Relaxed surfaces of MnCdO2 (R-3m)

Miller indices refer to the conventional cell with roughly a = 3.2 Å, c = 15.8 Å. A slab's termination, or an adsorbate's site, needn't be the most stable one. Unless it was free, the lattice is the bulk crystal's, which may come from another functional.

A (10-14) slab with OH added as an adsorbate (8 Cd, 1 H, 8 Mn and 17 O atoms, net moment 1 μB), relaxed in r2SCAN+U with the first 8 atoms held:
34
Lattice="6.4612 0 0 0 6.5007 0 0 0 21.3613" pbc="T T F"
O 1.61 1.494 6.046
O 4.84 1.474 6.048
Cd 3.226 3.184 5.964
Cd 6.456 3.183 5.965
O 1.607 4.911 5.968
O 4.839 4.89 5.968
Mn 3.214 6.456 6.074
Mn 6.445 6.455 6.075
O 3.241 0.007 8.213
O 6.452 0.01 8.232
Mn 1.622 1.536 8.298
Mn 4.877 1.547 8.271
O 0.015 3.087 8.308
Cd 1.605 4.81 8.277
Cd 4.852 4.79 8.295
O 3.242 3.08 8.474
O 1.547 1.508 10.452
O 4.704 1.754 10.451
Mn 3.26 3.126 10.499
O 1.833 4.547 10.519
Mn 0.001 3.128 10.56
O 4.929 4.734 10.593
Cd 3.281 6.419 10.621
Cd 6.405 6.43 10.639
O 3.26 3.159 12.367
O 0.257 3.27 12.662
Mn 1.744 4.706 12.718
Cd 1.55 1.478 12.858
O 3.065 6.331 12.899
O 6.27 6.36 12.893
Mn 4.978 4.57 12.993
Cd 4.769 1.505 13.211
O 4.604 3.218 14.608
H 5.254 3.208 15.316

A (10-14) slab with OH added as an adsorbate (8 Cd, 1 H, 8 Mn and 17 O atoms, net moment 1 μB), relaxed in r2SCAN+U with the first 8 atoms held:
34
Lattice="6.4612 0 0 0 6.5007 0 0 0 21.3613" pbc="T T F"
O 1.61 1.494 6.046
O 4.84 1.474 6.048
Cd 3.226 3.184 5.964
Cd 6.456 3.183 5.965
O 1.607 4.911 5.968
O 4.839 4.89 5.968
Mn 3.214 6.456 6.074
Mn 6.445 6.455 6.075
O 3.238 0.01 8.214
O 6.46 0.018 8.232
Mn 1.624 1.546 8.283
Mn 4.872 1.542 8.292
O 0.001 3.085 8.306
Cd 1.606 4.803 8.282
Cd 4.855 4.8 8.276
O 3.244 3.089 8.473
O 1.763 1.767 10.442
O 4.876 1.542 10.494
Mn 3.227 3.126 10.505
Mn 6.425 3.114 10.548
O 4.656 4.52 10.549
O 1.496 4.828 10.539
Cd 3.232 6.409 10.622
Cd 6.363 6.391 10.632
O 3.173 3.238 12.377
O 0.174 3.204 12.658
Mn 1.597 4.763 12.714
Cd 1.528 1.527 12.867
O 6.215 6.19 12.881
O 2.961 6.388 12.898
Mn 4.9 4.441 13.029
Cd 4.739 1.389 13.17
O 4.557 3.053 14.613
H 5.225 3.021 15.304

A (10-14) slab with OH added as an adsorbate (8 Cd, 1 H, 8 Mn and 17 O atoms, net moment 1 μB), relaxed in r2SCAN+U with the first 8 atoms held:
34
Lattice="6.4612 0 0 0 6.5007 0 0 0 21.3613" pbc="T T F"
O 1.61 1.494 6.046
O 4.84 1.474 6.048
Cd 3.226 3.184 5.964
Cd 6.456 3.183 5.965
O 1.607 4.911 5.968
O 4.839 4.89 5.968
Mn 3.214 6.456 6.074
Mn 6.445 6.455 6.075
O 3.261 0.032 8.23
O 6.439 0.032 8.23
Mn 4.86 1.56 8.245
Mn 1.633 1.56 8.301
O 3.258 3.07 8.343
O 6.441 3.064 8.343
Cd 1.613 4.796 8.266
Cd 4.846 4.788 8.3
O 1.606 1.63 10.495
O 1.596 4.794 10.511
Mn 3.226 3.18 10.581
Mn 6.458 3.152 10.554
O 4.85 4.668 10.623
Cd 3.248 6.41 10.592
Cd 6.43 6.42 10.603
O 4.83 1.598 10.833
O 0.366 3.388 12.685
O 3.011 3.611 12.68
Mn 1.6 4.863 12.759
Cd 1.665 1.672 12.875
O 6.444 6.023 12.94
O 2.869 6.385 12.92
Mn 4.96 4.302 13.018
Cd 4.837 1.086 13.115
O 4.8 2.704 14.514
H 5.585 2.643 15.068

A (10-14) slab with O added as an adsorbate (8 Cd, 8 Mn and 17 O atoms, net moment 2 μB), relaxed in r2SCAN+U with the first 8 atoms held:
33
Lattice="6.4612 0 0 0 6.5007 0 0 0 21.3613" pbc="T T F"
O 1.61 1.494 6.046
O 4.84 1.474 6.048
Cd 3.226 3.184 5.964
Cd 6.456 3.183 5.965
O 1.607 4.911 5.968
O 4.839 4.89 5.968
Mn 3.214 6.456 6.074
Mn 6.445 6.455 6.075
O 0.012 0.031 8.225
O 3.232 0.007 8.233
Mn 1.626 1.534 8.306
Mn 4.875 1.521 8.287
O 0.001 3.06 8.31
Cd 1.588 4.803 8.255
Cd 4.869 4.81 8.278
O 3.22 3.089 8.456
O 4.608 1.816 10.428
O 1.56 1.544 10.544
Mn 3.229 3.194 10.451
O 1.793 4.51 10.472
O 5.097 4.864 10.52
Mn 6.418 3.035 10.565
Cd 0.193 6.366 10.698
Cd 3.282 6.421 10.696
O 3.464 3.62 12.296
Mn 4.999 4.703 12.687
O 6.068 3.066 12.756
O 3.867 6.214 12.891
O 0.297 5.547 13.002
Cd 4.328 1.769 13.247
Mn 1.561 3.793 13.161
Cd 1.344 0.647 13.674
O 2.34 2.25 14.287

A (10-14) slab with O added as an adsorbate (8 Cd, 8 Mn and 17 O atoms), relaxed in r2SCAN+U with the first 8 atoms held:
33
Lattice="6.4612 0 0 0 6.5007 0 0 0 21.3613" pbc="T T F"
O 1.61 1.494 6.046
O 4.84 1.474 6.048
Cd 3.226 3.184 5.964
Cd 6.456 3.183 5.965
O 1.607 4.911 5.968
O 4.839 4.89 5.968
Mn 3.214 6.456 6.074
Mn 6.445 6.455 6.075
O 0.002 0.016 8.231
O 3.233 0.02 8.231
Mn 1.628 1.563 8.282
Mn 4.863 1.563 8.281
O 0.005 3.082 8.339
O 3.237 3.08 8.345
Cd 1.614 4.79 8.285
Cd 4.843 4.789 8.289
Mn 3.214 3.138 10.543
O 1.598 1.609 10.564
O 4.847 1.613 10.564
Mn 6.446 3.138 10.596
O 1.616 4.717 10.606
O 4.824 4.718 10.614
Cd 3.227 6.444 10.597
Cd 6.453 6.434 10.572
O 0.017 3.272 12.731
O 3.224 3.264 12.82
Mn 1.692 4.701 12.778
Mn 4.782 4.704 12.797
O 0.02 5.953 12.932
O 3.224 6.343 12.889
Cd 1.668 1.617 13.001
Cd 4.793 1.632 12.992
O 6.449 0.549 13.953

A (10-14) slab with O added as an adsorbate (8 Cd, 8 Mn and 17 O atoms), relaxed in r2SCAN+U with the first 8 atoms held:
33
Lattice="6.4612 0 0 0 6.5007 0 0 0 21.3613" pbc="T T F"
O 1.61 1.494 6.046
O 4.84 1.474 6.048
Cd 3.226 3.184 5.964
Cd 6.456 3.183 5.965
O 1.607 4.911 5.968
O 4.839 4.89 5.968
Mn 3.214 6.456 6.074
Mn 6.445 6.455 6.075
O 0.003 0.031 8.232
O 3.246 0.013 8.239
Cd 1.588 4.807 8.22
Mn 1.62 1.531 8.301
Mn 4.867 1.53 8.301
O 6.439 3.061 8.31
Cd 4.862 4.813 8.302
O 3.229 3.083 8.443
O 1.765 4.511 10.393
O 1.555 1.537 10.514
O 4.58 1.862 10.486
Mn 3.148 3.181 10.45
Mn 6.397 3.041 10.553
O 5.085 4.881 10.574
Cd 0.24 6.325 10.707
Cd 3.293 6.418 10.706
O 3.281 3.616 12.316
Mn 5.009 4.806 12.735
O 6.237 2.967 12.776
O 0.602 5.4 12.956
O 3.767 6.393 12.957
Mn 1.52 3.642 13.141
Cd 4.42 1.871 13.153
Cd 1.647 0.508 13.637
O 2.187 2.362 14.268

A (10-14) slab with O added as an adsorbate (8 Cd, 8 Mn and 17 O atoms), relaxed in r2SCAN+U with the first 8 atoms held:
33
Lattice="6.4612 0 0 0 6.5007 0 0 0 21.3613" pbc="T T F"
O 1.61 1.494 6.046
O 4.84 1.474 6.048
Cd 3.226 3.184 5.964
Cd 6.456 3.183 5.965
O 1.607 4.911 5.968
O 4.839 4.89 5.968
Mn 3.214 6.456 6.074
Mn 6.445 6.455 6.075
O 0.035 0.008 8.243
O 3.202 0.009 8.242
Mn 4.864 1.54 8.287
Mn 1.633 1.559 8.297
O 0.021 3.104 8.321
O 3.218 3.105 8.329
Cd 1.614 4.793 8.307
Cd 4.843 4.821 8.258
O 4.832 1.624 10.479
Mn 3.264 3.134 10.502
Mn 6.381 3.139 10.487
O 4.841 4.81 10.507
O 1.601 1.606 10.566
Cd 0.047 6.421 10.641
Cd 3.174 6.422 10.641
O 1.608 4.56 10.891
O 3.529 3.484 12.651
O 6.169 3.485 12.657
Mn 4.851 4.88 12.745
Mn 1.622 3.569 12.792
Cd 4.85 1.658 12.942
O 3.548 6.288 12.922
O 6.151 6.291 12.924
Cd 1.619 0.474 13.521
O 1.622 2.448 14.169

A (10-14) slab with O2H added as an adsorbate (8 Cd, 1 H, 8 Mn and 18 O atoms, net moment 1 μB), relaxed in r2SCAN+U with the first 8 atoms held:
35
Lattice="6.4612 0 0 0 6.5007 0 0 0 21.3613" pbc="T T F"
O 1.61 1.494 6.046
O 4.84 1.474 6.048
Cd 3.226 3.184 5.964
Cd 6.456 3.183 5.965
O 1.607 4.911 5.968
O 4.839 4.89 5.968
Mn 3.214 6.456 6.074
Mn 6.445 6.455 6.075
O 3.25 0.003 8.235
O 6.448 0.001 8.237
Mn 1.626 1.562 8.28
Mn 4.866 1.562 8.29
O 3.252 3.103 8.339
O 6.448 3.107 8.339
Cd 1.614 4.795 8.288
Cd 4.844 4.792 8.295
O 1.593 1.611 10.462
O 4.845 1.61 10.531
Mn 3.2 3.113 10.553
Mn 6.445 3.137 10.562
O 1.616 4.725 10.597
Cd 3.233 6.436 10.587
Cd 6.447 6.426 10.606
O 4.841 4.693 10.789
O 3.111 3.071 12.69
O 6.379 3.409 12.713
Mn 4.825 4.63 12.816
Mn 1.652 4.779 12.773
O 3.452 6.087 12.847
Cd 1.594 1.566 12.89
O 0.168 6.467 12.903
Cd 4.835 1.488 13.008
O 4.658 4.388 14.684
O 4.876 3.004 15.044
H 5.803 3.035 15.319

A (10-14) slab with O2H added as an adsorbate (8 Cd, 1 H, 8 Mn and 18 O atoms, net moment 1 μB), relaxed in r2SCAN+U with the first 8 atoms held:
35
Lattice="6.4612 0 0 0 6.5007 0 0 0 21.3613" pbc="T T F"
O 1.61 1.494 6.046
O 4.84 1.474 6.048
Cd 3.226 3.184 5.964
Cd 6.456 3.183 5.965
O 1.607 4.911 5.968
O 4.839 4.89 5.968
Mn 3.214 6.456 6.074
Mn 6.445 6.455 6.075
O 0.029 0.03 8.225
O 3.211 0.028 8.235
Mn 1.627 1.56 8.26
Mn 4.868 1.555 8.301
O 0.026 3.064 8.348
O 3.213 3.067 8.341
Cd 1.606 4.785 8.309
Cd 4.848 4.791 8.263
O 4.836 1.621 10.519
Mn 3.236 3.138 10.53
O 4.865 4.784 10.51
Mn 6.433 3.163 10.609
Cd 3.205 6.403 10.592
Cd 6.458 6.425 10.59
O 1.601 4.673 10.654
O 1.596 1.598 10.778
O 3.586 3.433 12.591
O 6.26 3.554 12.763
Mn 4.845 4.848 12.761
Mn 1.741 4.325 12.948
O 3.253 6.091 12.917
O 6.099 6.372 12.949
Cd 1.535 1.073 13.05
Cd 4.768 1.639 12.981
O 1.759 2.668 14.508
O 3.111 2.422 15.061
H 2.873 2.049 15.92

A (10-14) slab with O2H added as an adsorbate (8 Cd, 1 H, 8 Mn and 18 O atoms, net moment 1 μB), relaxed in r2SCAN+U with the first 8 atoms held:
35
Lattice="6.4612 0 0 0 6.5007 0 0 0 21.3613" pbc="T T F"
O 1.61 1.494 6.046
O 4.84 1.474 6.048
Cd 3.226 3.184 5.964
Cd 6.456 3.183 5.965
O 1.607 4.911 5.968
O 4.839 4.89 5.968
Mn 3.214 6.456 6.074
Mn 6.445 6.455 6.075
O 0.008 0.018 8.233
O 3.23 0.007 8.217
Mn 1.622 1.545 8.299
Mn 4.876 1.54 8.278
O 0.01 3.081 8.31
Cd 1.6 4.799 8.281
Cd 4.856 4.798 8.283
O 3.226 3.086 8.46
O 4.697 1.744 10.438
O 1.583 1.553 10.512
Mn 3.231 3.126 10.485
O 4.953 4.801 10.545
Mn 0 3.12 10.58
O 1.778 4.53 10.556
Cd 0.055 6.416 10.626
Cd 3.227 6.404 10.623
O 3.333 3.25 12.319
O 6.366 3.151 12.719
Mn 4.899 4.744 12.742
O 0.126 6.194 12.879
O 3.358 6.317 12.906
Cd 4.827 1.533 12.955
Mn 1.651 4.551 12.977
Cd 1.617 1.438 13.075
O 1.976 3.084 14.593
O 3.42 3.012 14.919
H 3.366 2.914 15.878

A (10-14) slab with O2H added as an adsorbate (8 Cd, 1 H, 8 Mn and 18 O atoms, net moment 1 μB), relaxed in r2SCAN+U with the first 8 atoms held:
35
Lattice="6.4612 0 0 0 6.5007 0 0 0 21.3613" pbc="T T F"
O 1.61 1.494 6.046
O 4.84 1.474 6.048
Cd 3.226 3.184 5.964
Cd 6.456 3.183 5.965
O 1.607 4.911 5.968
O 4.839 4.89 5.968
Mn 3.214 6.456 6.074
Mn 6.445 6.455 6.075
O 0.019 0.009 8.226
O 3.226 0.005 8.223
Mn 4.888 1.536 8.279
Mn 1.612 1.558 8.264
O 6.459 3.103 8.31
Cd 1.605 4.799 8.306
Cd 4.859 4.812 8.284
O 3.227 3.09 8.449
O 4.92 1.498 10.433
O 1.733 1.767 10.426
Mn 3.208 3.077 10.455
O 4.611 4.503 10.531
Mn 6.425 3.177 10.608
O 1.493 4.779 10.642
Cd 3.198 6.407 10.626
Cd 0.045 6.465 10.631
O 3.284 2.976 12.319
O 6.277 3.354 12.745
O 0.206 0.112 12.915
Cd 4.851 1.425 12.875
Mn 4.607 4.56 12.865
O 3.33 6.191 12.882
Mn 1.477 4.917 12.969
Cd 1.584 1.802 13.15
O 1.964 3.611 14.59
O 3.421 3.695 14.847
H 3.414 4.1 15.723

A (10-14) slab with O2H added as an adsorbate (8 Cd, 1 H, 8 Mn and 18 O atoms, net moment 1 μB), relaxed in r2SCAN+U with the first 8 atoms held:
35
Lattice="6.4612 0 0 0 6.5007 0 0 0 21.3613" pbc="T T F"
O 1.61 1.494 6.046
O 4.84 1.474 6.048
Cd 3.226 3.184 5.964
Cd 6.456 3.183 5.965
O 1.607 4.911 5.968
O 4.839 4.89 5.968
Mn 3.214 6.456 6.074
Mn 6.445 6.455 6.075
O 6.452 0.001 8.231
O 3.247 6.498 8.233
Mn 1.644 1.566 8.275
Mn 4.85 1.566 8.285
O 3.25 3.115 8.336
O 6.449 3.108 8.336
Cd 1.617 4.793 8.289
Cd 4.843 4.794 8.294
O 1.628 1.614 10.449
O 4.816 1.611 10.499
Mn 0.003 3.121 10.535
Mn 3.205 3.149 10.577
O 1.605 4.71 10.625
Cd 0.002 6.434 10.555
Cd 3.22 6.414 10.606
O 4.828 4.701 10.778
O 0.124 3.068 12.66
O 3.394 3.38 12.764
Mn 4.924 4.671 12.809
O 6.207 6.179 12.791
Cd 1.589 1.547 12.889
Cd 4.797 1.519 12.898
Mn 1.584 4.749 12.859
O 2.993 6.454 12.911
O 5.145 4.419 14.67
O 0.074 4.597 15.026
H 0.053 5.498 15.375

A (10-14) slab (8 Cd, 8 Mn and 16 O atoms), relaxed in r2SCAN+U with the first 8 atoms held:
32
Lattice="6.4612 0 0 0 6.5007 0 0 0 21.3613" pbc="T T F"
O 1.61 1.494 6.046
O 4.84 1.474 6.048
Cd 3.226 3.184 5.964
Cd 6.456 3.183 5.965
O 1.607 4.911 5.968
O 4.839 4.89 5.968
Mn 3.214 6.456 6.074
Mn 6.445 6.455 6.075
O 0.004 0.013 8.236
O 3.233 0.012 8.235
Mn 1.629 1.571 8.281
Mn 4.86 1.569 8.28
O 0.004 3.092 8.338
O 3.235 3.092 8.337
Cd 1.614 4.788 8.285
Cd 4.845 4.789 8.285
O 1.606 1.624 10.522
O 4.837 1.625 10.521
Mn 3.212 3.144 10.576
Mn 6.443 3.148 10.578
O 1.609 4.703 10.623
O 4.839 4.704 10.622
Cd 3.227 6.428 10.573
Cd 6.458 6.429 10.573
O 3.235 3.209 12.813
O 0.003 3.258 12.81
Mn 1.625 4.758 12.783
Mn 4.854 4.761 12.784
Cd 1.616 1.533 12.895
Cd 4.846 1.533 12.894
O 0.003 6.345 12.892
O 3.235 6.291 12.888
